Relaxed structures from a DFT study of an O vacancy near the interface of amorphous Al2O3 on amorphous InGaZnO4

They can include metastable forms and reference structures, such as a clean host or a free molecule. Learned potentials proposed many of the starting structures, and made any amorphous part.

A reaction's end (Al52Ga20HIn20O157Zn20, charge +1), relaxed in r2SCAN:
270
Lattice="11 0 0 0 11 0 0 0 25.6374" pbc="T T T"
O 7.57 9.483 0.217
O 0.278 9.918 0.238
Ga 8.298 3.759 0.31
In 2.574 3.95 0.491
Zn 6.955 0.258 0.683
Zn 3.551 0.54 0.677
O 5.702 7.192 0.663
In 9.407 9.09 1.04
Ga 5.691 5.304 1.071
O 8.963 5.333 1.104
In 3.574 7.513 1.078
O 1.388 7.721 1.141
O 5.846 3.233 1.171
In 10.943 6.147 1.174
O 3.837 5.386 1.324
O 3.09 2.203 1.646
O 9.084 2.666 1.605
Zn 10.987 2.901 1.635
O 3.33 9.821 1.604
O 0.41 0.975 1.737
Zn 1.453 9.644 1.844
O 0.924 4.478 2.191
O 5.814 0.287 2.356
O 8.772 10.618 2.436
O 9.629 7.557 2.538
Ga 5.77 2.122 2.565
O 6.38 5.562 2.866
Zn 8.434 5.828 2.955
Ga 10.346 0.314 3.063
O 4.271 7.704 3.097
Ga 2.827 2.028 3.437
Zn 8.826 2.897 3.494
O 0.378 9.743 3.5
In 4.244 9.886 3.497
O 1.017 6.721 3.733
O 7.135 2.104 3.82
O 4.578 2.692 3.893
Zn 4.963 4.702 3.954
Ga 1.322 4.88 3.981
Ga 10.708 8 3.98
In 7.342 10.92 4.099
O 2.892 0.375 4.189
O 9.341 4.555 4.269
Zn 2.838 7.133 4.266
In 6.001 7.325 4.292
O 1.628 3.016 4.372
O 10.088 1.48 4.466
O 5.99 9.395 4.485
O 3.19 5.204 4.574
O 7.905 6.9 4.981
Zn 1.566 10.213 5.045
O 2.915 8.845 5.134
O 8.738 10.044 5.425
Ga 5.726 2.435 5.485
O 6.151 4.252 5.526
Zn 0.107 2.956 5.64
O 10.631 8.139 5.789
O 6.61 0.913 5.946
O 0.841 4.902 5.926
In 8.238 4.998 5.954
O 5.051 6.844 6.148
In 9.721 0.543 6.418
In 2.796 4.048 6.379
O 4.161 2.34 6.596
In 8.623 8.235 6.558
Zn 0.26 6.536 6.732
O 0.766 10.755 6.741
In 3.839 8.305 6.927
O 9.732 2.614 7.033
Zn 2.759 0.933 7.076
O 1.502 2.5 7.16
O 4.117 10.412 7.317
Zn 5.622 5.398 7.381
O 9.365 6.313 7.377
O 1.711 7.684 7.627
In 6.32 10.827 7.655
O 7.398 4.429 7.797
O 7.024 8.823 7.789
Ga 0.785 9.289 7.887
O 8.431 0.413 8.106
O 3.979 4.511 8.052
In 8.064 2.547 8.492
Ga 4.408 2.703 8.555
O 6.066 1.851 8.672
In 0.246 3.075 8.732
O 10.104 9.072 8.674
Zn 8.506 5.535 9.012
O 4.139 8.338 9.031
O 3.29 1.18 9.132
Ga 3.838 10.241 9.238
O 5.918 6.112 9.304
O 1.904 9.811 9.348
O 9.431 3.828 9.599
Zn 2.259 7.626 9.597
In 6.242 8.164 9.622
O 10.823 1.299 9.847
O 5.681 10.361 9.805
In 9.326 10.857 9.918
O 1.636 3.881 10.038
Zn 1.573 0.553 10.108
O 8.327 7.066 10.233
Ga 9.996 7.901 10.178
Ga 4.66 5.255 10.336
O 4.529 3.393 10.372
O 0.515 6.956 10.407
Zn 6.115 1.231 10.589
O 8.073 1.479 10.577
O 3.225 6.418 10.776
Ga 2.862 2.976 11.173
O 9.74 9.375 11.335
In 9.491 2.679 11.497
In 1.274 5.381 11.626
O 2.147 1.383 11.716
O 3.467 9.335 11.837
Zn 7.412 6.489 11.936
H 7.029 4.197 12.04
Ga 4.267 7.415 12.044
O 5.97 8.323 11.98
O 5.442 5.769 12.065
O 5.292 1.191 12.274
O 10.788 3.948 12.307
O 7.917 4.493 12.307
O 2.865 4.229 12.486
Zn 5.012 10.331 12.462
O 10.138 1.13 12.862
Ga 0.989 1.221 13.123
Ga 9.832 8.938 13.133
O 8.349 7.71 13.271
Ga 2.344 9.111 13.324
O 0.575 8.279 13.43
Zn 4.482 4.478 13.466
O 3.246 7.365 13.529
Ga 5.684 2.35 13.676
O 0.832 5.625 13.724
Ga 6.741 8.428 13.823
O 1.572 10.719 13.947
O 7.609 2.347 13.956
Al 0.175 4.053 14.07
Al 7.996 4.059 14.091
O 6.27 10.16 14.058
O 1.097 2.576 14.296
O 9.499 9.941 14.614
Al 0.716 7.018 14.696
In 9.226 1.077 14.805
O 9.562 3.917 14.83
O 7.42 5.503 14.971
O 3.187 9.241 15.115
O 5.756 7.592 15.236
O 4.147 5.665 15.29
Al 3.681 7.504 15.326
O 5.275 1.476 15.363
O 10.221 7.221 15.599
Al 6.158 10.97 15.628
Al 2.005 10.415 15.696
O 2.023 6.818 15.828
O 3.082 3.406 15.867
Al 5.813 5.726 15.85
Al 8.64 6.478 16.016
Al 1.424 2.522 16.08
O 0.703 4.274 16.128
Al 2.482 5.061 16.089
Al 9.852 8.967 16.079
O 7.801 0.304 16.218
O 2.257 1 16.321
O 8.19 8.232 16.318
O 10.542 1.895 16.384
Al 4.584 2.737 16.443
O 0.504 9.634 16.372
Al 9.874 3.587 16.675
O 5.778 4.081 16.694
O 5.547 9.772 16.78
Al 6.528 8.242 16.934
O 8.927 5.132 17.15
O 8.103 2.79 17.213
O 6.682 6.386 17.341
O 4.023 7.656 17.303
Al 7.299 4.293 17.597
O 2.742 10.152 17.686
Al 7.898 1.143 17.776
Al 4.217 9.316 17.844
O 2.567 5.208 17.869
O 4.294 1.942 17.966
O 1.532 2.572 18.075
Al 0.997 9.574 18.092
Al 2.633 1.052 18.166
Al 2.76 6.882 18.326
O 10.313 3.501 18.5
O 10.187 9.085 18.537
Al 1.18 4.312 18.627
O 1.39 7.943 18.574
O 6.491 0.536 18.658
O 9.339 0.802 18.738
Al 10.896 1.793 18.694
O 6.768 8.501 18.705
O 0.882 0.202 18.837
O 0.12 5.737 18.862
Al 7.217 6.779 19.135
Al 9.464 5.035 19.221
O 7.475 4.725 19.307
O 8.953 6.821 19.318
Al 10.707 7.425 19.267
Al 5.121 1.505 19.497
O 4.567 9.344 19.629
Al 9.486 10.291 19.652
Al 6.391 9.966 19.798
O 3.332 0.873 19.908
O 3.47 6.746 19.95
O 1.876 4.249 20.344
O 5.961 6.381 20.331
O 0.449 1.912 20.47
O 5.997 2.798 20.463
O 8.003 10.18 20.515
Al 0.99 0.192 20.729
Al 4.857 7.758 20.741
Al 6.159 4.619 20.784
O 2.069 9.744 20.848
O 5.573 0.345 20.892
O 9.78 4.703 20.947
O 0.112 7.464 20.997
Al 3.762 10.45 20.964
Al 2.957 5.477 21.056
O 10.455 10.362 21.08
Al 1.306 3.007 21.484
O 6.218 8.769 21.453
O 4.385 4.573 21.631
Al 6.606 1.655 21.829
Al 0.067 5.78 21.822
Al 1.667 8.167 21.771
O 3.63 8.26 22.006
Al 7.598 9.616 22.142
O 1.84 6.285 22.161
O 8.271 2.342 22.256
O 7.193 4.859 22.296
Al 8.874 4.195 22.394
O 1.01 0.459 22.541
O 2.698 2.458 22.501
O 0.451 3.987 22.645
O 3.872 10.931 22.77
Al 4.148 3.373 22.917
Al 10.613 10.238 22.873
O 6.992 0.101 23.016
O 9.067 9.078 22.996
O 5.614 2.399 23.133
O 9.791 5.939 23.095
Al 2.477 0.857 23.312
O 0.767 8.849 23.275
O 5.028 6.439 23.604
Al 4.147 7.91 23.636
Al 6.583 5.761 23.706
Al 9.283 7.462 23.766
Al 5.354 10.83 23.753
Al 8.71 1.726 23.877
O 10.006 0.536 24.19
O 9.318 3.547 24.21
O 7.583 7.165 24.196
Al 0.102 3.949 24.337
O 5.362 9.123 24.253
O 4.061 3.482 24.686
O 2.831 8.048 24.77
O 2.151 0.542 24.973
Al 5.716 2.648 25.021
Al 1.046 8.394 25.014
O 6.697 4.612 25.096
O 5.202 0.814 25.24
O 7.506 1.957 25.185
O 0.995 5.162 25.225
O 10.268 7.664 25.235
Al 6.558 8.221 25.202
O 0.593 2.588 25.347
Al 0.445 0.752 25.5

A reaction's end (Al52Ga20HIn20O157Zn20, charge +1), relaxed in r2SCAN:
270
Lattice="11 0 0 0 11 0 0 0 25.6374" pbc="T T T"
O 7.574 9.484 0.223
O 0.279 9.918 0.236
Ga 8.289 3.765 0.327
In 2.564 3.946 0.499
O 5.684 7.182 0.636
Zn 6.965 0.261 0.702
Zn 3.564 0.535 0.694
Ga 5.682 5.3 1.082
O 8.956 5.342 1.103
In 3.567 7.512 1.087
O 1.386 7.719 1.136
In 9.409 9.091 1.056
O 5.856 3.235 1.181
In 10.943 6.143 1.173
O 3.828 5.385 1.318
O 3.091 2.201 1.647
O 9.085 2.671 1.61
Zn 10.986 2.898 1.646
O 3.335 9.81 1.604
O 0.406 0.975 1.74
Zn 1.458 9.644 1.847
O 0.933 4.478 2.17
O 5.809 0.287 2.352
O 8.774 10.62 2.437
O 9.634 7.551 2.537
Ga 5.778 2.12 2.577
O 6.381 5.563 2.865
Zn 8.436 5.826 2.965
Ga 10.35 0.307 3.075
O 4.284 7.696 3.095
Ga 2.831 2.024 3.442
Zn 8.836 2.888 3.508
O 0.381 9.733 3.493
In 4.251 9.877 3.505
O 1.031 6.712 3.709
O 7.147 2.092 3.819
O 4.581 2.685 3.898
Zn 4.975 4.696 3.973
Ga 1.326 4.872 3.974
Ga 10.72 7.985 3.978
In 7.353 10.921 4.116
O 2.892 0.365 4.18
O 1.603 3.007 4.341
O 9.352 4.556 4.261
Zn 2.854 7.115 4.269
In 6.015 7.322 4.297
O 10.087 1.471 4.471
O 6.005 9.389 4.474
O 3.193 5.186 4.57
O 7.918 6.893 4.986
Zn 1.574 10.192 5.042
O 2.926 8.829 5.129
O 8.751 10.048 5.441
Ga 5.712 2.431 5.505
O 6.166 4.24 5.524
Zn 0.113 2.953 5.645
O 10.641 8.127 5.78
O 6.592 0.903 5.943
O 0.846 4.906 5.912
In 8.264 4.991 5.961
O 5.044 6.822 6.132
In 9.739 0.543 6.443
In 2.793 4.06 6.397
O 4.147 2.348 6.596
In 8.642 8.235 6.572
Zn 0.264 6.53 6.741
O 0.784 10.748 6.73
In 3.85 8.284 6.931
O 9.718 2.623 7.013
Zn 2.755 0.935 7.058
O 1.497 2.509 7.146
O 4.13 10.394 7.279
Zn 5.634 5.387 7.374
O 9.375 6.31 7.39
O 1.714 7.68 7.621
In 6.336 10.815 7.654
O 7.407 4.429 7.791
O 7.029 8.806 7.792
Ga 0.788 9.293 7.891
O 8.423 0.412 8.109
O 3.989 4.513 8.059
In 8.066 2.548 8.486
Ga 4.387 2.709 8.584
O 10.094 9.062 8.642
O 6.056 1.879 8.664
In 0.248 3.056 8.745
Zn 8.489 5.531 9.026
O 4.167 8.329 9.038
O 3.3 1.16 9.092
Ga 3.853 10.231 9.183
O 5.919 6.103 9.279
O 1.93 9.784 9.337
O 9.444 3.828 9.586
Zn 2.243 7.618 9.583
In 6.288 8.141 9.648
O 10.902 1.199 9.665
O 5.679 10.37 9.783
In 9.348 10.896 9.938
O 1.646 3.944 9.985
Zn 1.63 0.541 10.104
Ga 9.949 7.904 10.146
Ga 4.665 5.27 10.321
O 8.294 7.057 10.254
O 4.467 3.414 10.414
O 0.476 6.973 10.409
Zn 6.126 1.225 10.555
O 8.072 1.487 10.554
O 3.198 6.415 10.754
Ga 2.789 3.056 11.207
O 9.761 9.378 11.312
In 9.315 2.832 11.554
In 1.133 5.377 11.604
O 2.155 1.415 11.704
Ga 4.211 7.506 11.95
O 5.881 8.453 11.943
O 3.336 9.305 11.857
O 5.416 5.866 12.036
Zn 7.498 6.21 12.024
O 5.199 1.144 12.197
O 0.025 3.656 12.244
O 8.178 4.446 12.297
Zn 4.962 10.282 12.387
O 2.718 4.296 12.552
O 10.074 1.138 12.803
Ga 0.922 1.24 13.047
Ga 9.775 8.918 13.096
O 8.301 7.721 13.216
Ga 2.241 9.056 13.346
Zn 4.194 5.067 13.43
O 3.3 7.28 13.517
O 0.497 8.244 13.544
Ga 5.727 2.111 13.63
H 5.142 3.577 13.619
O 0.439 5.632 13.691
Ga 6.694 8.421 13.743
O 7.553 2.27 13.845
O 1.52 10.724 13.901
Al 0.155 3.944 14.026
Al 8.004 4 13.976
O 6.222 10.166 14.048
O 1.089 2.486 14.343
O 9.485 9.976 14.55
O 7.111 5.227 14.735
In 9.219 1.125 14.755
O 9.543 3.606 14.792
Al 0.552 6.941 14.786
O 3.09 9.196 15.106
O 5.793 7.616 15.237
Al 3.643 7.49 15.333
O 5.274 1.487 15.364
O 4.156 5.679 15.353
Al 1.961 10.45 15.638
Al 6.154 10.964 15.618
O 1.989 6.734 15.748
Al 5.87 5.715 15.804
O 3.094 3.399 15.869
O 10.252 7.309 15.925
Al 9.864 9.1 16.033
Al 1.455 2.486 16.098
O 0.692 4.24 16.107
Al 2.467 5.029 16.117
O 7.8 0.319 16.179
O 2.325 0.981 16.331
O 0.485 9.748 16.411
O 10.6 1.825 16.504
Al 4.592 2.748 16.474
O 8.252 8.47 16.529
Al 9.898 3.517 16.638
O 5.736 4.112 16.797
O 5.52 9.794 16.777
Al 8.84 6.773 16.906
Al 6.533 8.3 16.883
O 8.939 5.015 17.066
O 8.108 2.718 17.239
O 6.851 6.433 17.244
O 4.024 7.642 17.294
Al 7.322 4.222 17.551
O 2.77 10.143 17.74
Al 7.905 1.075 17.776
O 2.56 5.194 17.886
Al 4.233 9.299 17.875
O 4.326 1.916 17.979
O 1.579 2.567 18.079
Al 1.039 9.587 18.113
Al 2.664 1.029 18.186
Al 2.81 6.854 18.347
O 10.337 3.476 18.498
O 1.444 7.919 18.531
Al 10.903 1.75 18.608
O 6.5 0.479 18.668
O 9.341 0.754 18.744
Al 1.192 4.274 18.653
O 6.658 8.445 18.71
O 10.291 9.089 18.656
O 8.958 6.839 18.825
O 0.915 0.213 18.851
O 0.123 5.716 18.865
Al 7.149 6.734 19.093
Al 9.478 4.965 19.159
Al 10.812 7.428 19.227
O 7.495 4.771 19.256
Al 5.145 1.482 19.511
O 4.551 9.334 19.671
Al 9.504 10.278 19.693
Al 6.38 9.938 19.819
O 3.358 0.872 19.936
O 3.492 6.723 19.973
O 5.968 6.36 20.346
O 0.437 1.923 20.447
O 1.867 4.245 20.369
O 6.033 2.795 20.455
O 8.007 10.08 20.506
Al 0.97 0.215 20.741
Al 6.148 4.6 20.811
Al 4.859 7.749 20.779
O 2.033 9.745 20.846
O 5.606 0.339 20.908
O 9.7 4.812 20.91
O 0.069 7.463 20.974
Al 3.737 10.434 20.983
Al 2.95 5.466 21.08
O 10.431 10.413 21.132
Al 1.279 2.993 21.494
O 6.211 8.748 21.489
O 4.381 4.553 21.633
Al 6.623 1.654 21.84
Al 0.035 5.796 21.811
Al 1.643 8.181 21.785
O 3.606 8.279 22.012
O 1.807 6.293 22.148
Al 7.596 9.604 22.163
O 8.286 2.352 22.262
O 7.19 4.855 22.305
Al 8.886 4.212 22.403
O 2.669 2.489 22.535
O 1.018 0.481 22.552
O 0.348 3.976 22.609
O 3.871 10.947 22.774
Al 4.146 3.368 22.934
Al 10.609 10.259 22.907
O 7.005 0.102 23.021
O 9.065 9.079 23.018
O 5.614 2.395 23.131
O 9.776 5.951 23.094
Al 2.48 0.873 23.334
O 0.757 8.854 23.279
O 5.02 6.45 23.541
Al 4.145 7.924 23.641
Al 6.57 5.765 23.712
Al 9.271 7.465 23.789
Al 5.359 10.843 23.756
Al 8.716 1.741 23.892
O 10.008 0.547 24.203
O 9.306 3.559 24.227
O 7.57 7.168 24.201
Al 0.092 3.946 24.335
O 5.361 9.133 24.254
O 4.066 3.483 24.695
O 2.826 8.046 24.768
O 2.157 0.539 24.988
Al 5.72 2.652 25.034
Al 1.044 8.394 25.022
O 6.681 4.611 25.094
O 5.204 0.82 25.241
O 7.505 1.959 25.19
O 0.993 5.164 25.2
O 10.267 7.663 25.242
Al 6.555 8.231 25.211
O 0.597 2.589 25.341
Al 0.452 0.754 25.517

A reaction's end (Al52Ga20HIn20O157Zn20, charge +1), relaxed in r2SCAN:
270
Lattice="11 0 0 0 11 0 0 0 25.6374" pbc="T T T"
O 7.57 9.487 0.222
O 0.273 9.921 0.238
Ga 8.277 3.766 0.334
In 2.556 3.947 0.503
O 5.675 7.183 0.627
Zn 6.951 0.261 0.689
Zn 3.556 0.533 0.688
Ga 5.675 5.303 1.088
O 8.953 5.342 1.102
In 3.562 7.514 1.078
O 1.382 7.721 1.131
In 9.405 9.091 1.061
O 5.855 3.232 1.182
In 10.941 6.145 1.179
O 3.821 5.388 1.311
O 3.089 2.2 1.638
O 9.076 2.668 1.608
Zn 10.976 2.897 1.649
O 3.338 9.8 1.587
O 0.404 0.977 1.741
Zn 1.461 9.644 1.845
O 0.931 4.472 2.169
O 5.803 0.274 2.34
O 8.781 10.611 2.445
O 9.639 7.549 2.538
Ga 5.785 2.107 2.573
O 6.383 5.563 2.863
Zn 8.438 5.825 2.968
Ga 10.358 0.301 3.079
O 4.295 7.694 3.088
Ga 2.839 2.016 3.433
Zn 8.833 2.88 3.51
O 0.39 9.73 3.493
In 4.266 9.871 3.485
O 1.036 6.709 3.695
O 7.157 2.06 3.809
O 4.589 2.671 3.892
Zn 4.996 4.68 3.983
Ga 1.341 4.87 3.967
Ga 10.726 7.983 3.978
O 2.894 0.348 4.147
In 7.364 10.903 4.123
O 1.624 3.005 4.341
O 9.353 4.546 4.258
Zn 2.856 7.116 4.251
In 6.014 7.311 4.314
O 10.099 1.468 4.472
O 6.009 9.379 4.477
O 3.21 5.191 4.555
O 7.927 6.891 4.978
Zn 1.59 10.189 5.039
O 2.941 8.822 5.122
O 8.769 10.035 5.443
Ga 5.719 2.407 5.505
O 6.193 4.206 5.508
Zn 0.111 2.961 5.634
O 10.663 8.125 5.779
O 6.608 0.885 5.948
O 0.861 4.902 5.897
In 8.247 4.984 5.949
O 5.088 6.813 6.176
In 9.76 0.535 6.442
In 2.81 4.036 6.368
O 4.153 2.314 6.582
In 8.659 8.226 6.577
Zn 0.295 6.528 6.73
O 0.813 10.741 6.733
In 3.862 8.282 6.921
O 9.715 2.619 7.005
Zn 2.758 0.925 7.077
O 1.497 2.5 7.131
O 4.141 10.389 7.294
O 9.401 6.298 7.361
Zn 5.635 5.409 7.474
O 1.746 7.664 7.632
In 6.347 10.802 7.666
O 7.4 4.452 7.799
O 7.053 8.788 7.821
Ga 0.836 9.282 7.894
O 3.995 4.492 8.015
O 8.437 0.404 8.099
In 8.066 2.55 8.471
Ga 4.405 2.718 8.572
O 10.139 9.069 8.636
O 6.066 1.87 8.665
In 0.267 3.061 8.729
Zn 8.541 5.535 8.994
O 4.182 8.313 9.022
O 3.307 1.175 9.103
Ga 3.867 10.229 9.201
O 1.958 9.789 9.344
O 5.971 6.065 9.433
O 9.46 3.834 9.558
Zn 2.347 7.582 9.604
O 10.898 1.223 9.691
In 6.263 8.14 9.671
O 5.692 10.36 9.791
In 9.351 10.897 9.925
O 1.658 3.95 9.975
Zn 1.625 0.533 10.104
Ga 10.045 7.924 10.138
O 8.397 7.066 10.216
O 4.499 3.394 10.417
O 0.571 7 10.428
O 8.084 1.499 10.535
Zn 6.128 1.244 10.582
Ga 4.787 5.222 10.557
O 3.303 6.39 10.822
Ga 2.793 3.031 11.167
O 9.785 9.389 11.305
In 9.356 2.832 11.504
In 1.215 5.4 11.626
O 2.137 1.41 11.704
Zn 7.692 6.258 11.896
O 3.38 9.293 11.87
O 5.898 8.381 11.95
Ga 4.243 7.414 12.106
O 5.237 1.129 12.223
O 0.01 3.721 12.229
O 8.166 4.441 12.27
O 5.489 5.791 12.278
Zn 4.972 10.284 12.4
O 2.756 4.269 12.517
O 10.07 1.171 12.81
Ga 0.921 1.254 13.062
Ga 9.792 8.928 13.088
O 8.34 7.695 13.214
Ga 2.26 9.085 13.346
Ga 5.559 2.293 13.627
Zn 4.291 4.33 13.601
O 3.175 7.34 13.56
O 0.492 8.273 13.554
H 6.389 5.47 13.675
O 0.498 5.647 13.71
Ga 6.72 8.401 13.726
O 7.476 2.25 13.884
Al 7.979 3.922 13.915
O 1.515 10.741 13.916
Al 0.126 3.975 14.005
O 6.244 10.126 14.038
O 1.068 2.527 14.336
O 6.899 5.233 14.513
O 9.46 9.978 14.536
In 9.158 1.113 14.735
O 9.502 3.677 14.768
Al 0.563 6.972 14.787
O 3.09 9.225 15.149
O 5.812 7.588 15.223
Al 3.579 7.491 15.336
O 5.234 1.455 15.381
O 4.097 5.681 15.351
Al 6.138 10.965 15.581
Al 1.949 10.466 15.654
O 1.948 6.765 15.819
O 3.065 3.412 15.875
Al 5.774 5.746 15.855
O 10.248 7.322 15.919
Al 9.852 9.111 16.018
Al 1.412 2.504 16.098
O 0.659 4.256 16.133
Al 2.441 5.048 16.122
O 7.783 0.297 16.179
O 2.287 1.005 16.343
Al 4.575 2.731 16.447
O 0.462 9.765 16.42
O 10.561 1.849 16.477
O 8.25 8.466 16.537
Al 9.866 3.538 16.62
O 5.756 4.116 16.74
O 5.514 9.791 16.761
Al 8.863 6.79 16.927
Al 6.527 8.31 16.874
O 8.849 5.026 16.954
O 8.08 2.709 17.237
O 6.809 6.437 17.234
O 4.018 7.646 17.295
Al 7.306 4.205 17.571
O 2.751 10.163 17.749
Al 7.877 1.064 17.766
O 2.548 5.199 17.896
Al 4.217 9.314 17.852
O 4.297 1.966 17.991
O 1.534 2.582 18.086
Al 1.02 9.6 18.121
Al 2.639 1.054 18.19
Al 2.796 6.864 18.341
O 10.278 3.497 18.487
O 1.434 7.932 18.545
Al 10.867 1.768 18.613
Al 1.173 4.29 18.646
O 6.469 0.485 18.663
O 9.316 0.758 18.739
O 6.654 8.448 18.706
O 10.275 9.088 18.673
O 8.94 6.824 18.818
O 0.885 0.229 18.855
O 0.094 5.723 18.858
Al 7.125 6.737 19.082
Al 9.461 4.968 19.207
Al 10.81 7.436 19.24
O 7.497 4.773 19.255
Al 5.122 1.494 19.508
O 4.536 9.341 19.657
Al 9.485 10.287 19.695
Al 6.36 9.945 19.812
O 3.336 0.883 19.935
O 3.476 6.729 19.971
O 5.949 6.357 20.335
O 1.839 4.262 20.37
O 0.405 1.941 20.451
O 6.019 2.805 20.453
O 7.986 10.092 20.503
Al 0.947 0.229 20.741
Al 6.119 4.605 20.829
Al 4.842 7.756 20.768
O 2.011 9.755 20.843
O 5.585 0.348 20.905
O 9.694 4.81 20.939
O 0.057 7.457 20.984
Al 3.719 10.439 20.975
Al 2.933 5.476 21.079
O 10.41 10.425 21.135
Al 1.263 3.002 21.495
O 6.197 8.748 21.479
O 4.361 4.556 21.633
Al 6.608 1.657 21.838
Al 0.034 5.797 21.839
Al 1.633 8.192 21.788
O 3.594 8.294 22.004
O 1.804 6.306 22.159
Al 7.58 9.607 22.158
O 8.27 2.359 22.265
O 7.172 4.864 22.311
Al 8.864 4.218 22.423
O 1.001 0.493 22.549
O 2.658 2.492 22.529
O 0.356 3.991 22.623
O 3.854 10.95 22.769
Al 4.13 3.371 22.936
Al 10.593 10.266 22.908
O 6.989 0.105 23.015
O 9.049 9.082 23.014
O 5.601 2.403 23.127
O 9.763 5.955 23.11
Al 2.465 0.877 23.329
O 0.744 8.864 23.278
O 5.005 6.455 23.529
Al 4.134 7.931 23.632
Al 6.553 5.773 23.72
Al 5.343 10.846 23.749
Al 9.257 7.473 23.794
Al 8.706 1.744 23.892
O 9.995 0.549 24.205
O 9.297 3.561 24.227
O 7.556 7.175 24.201
O 5.352 9.137 24.249
Al 0.082 3.949 24.344
O 4.055 3.486 24.696
O 2.815 8.051 24.759
O 2.146 0.542 24.983
Al 5.708 2.656 25.033
Al 1.035 8.399 25.021
O 6.67 4.615 25.096
O 5.192 0.823 25.234
O 7.494 1.961 25.187
O 0.985 5.168 25.205
O 10.258 7.67 25.244
Al 6.545 8.24 25.212
O 0.585 2.59 25.342
Al 0.443 0.756 25.519
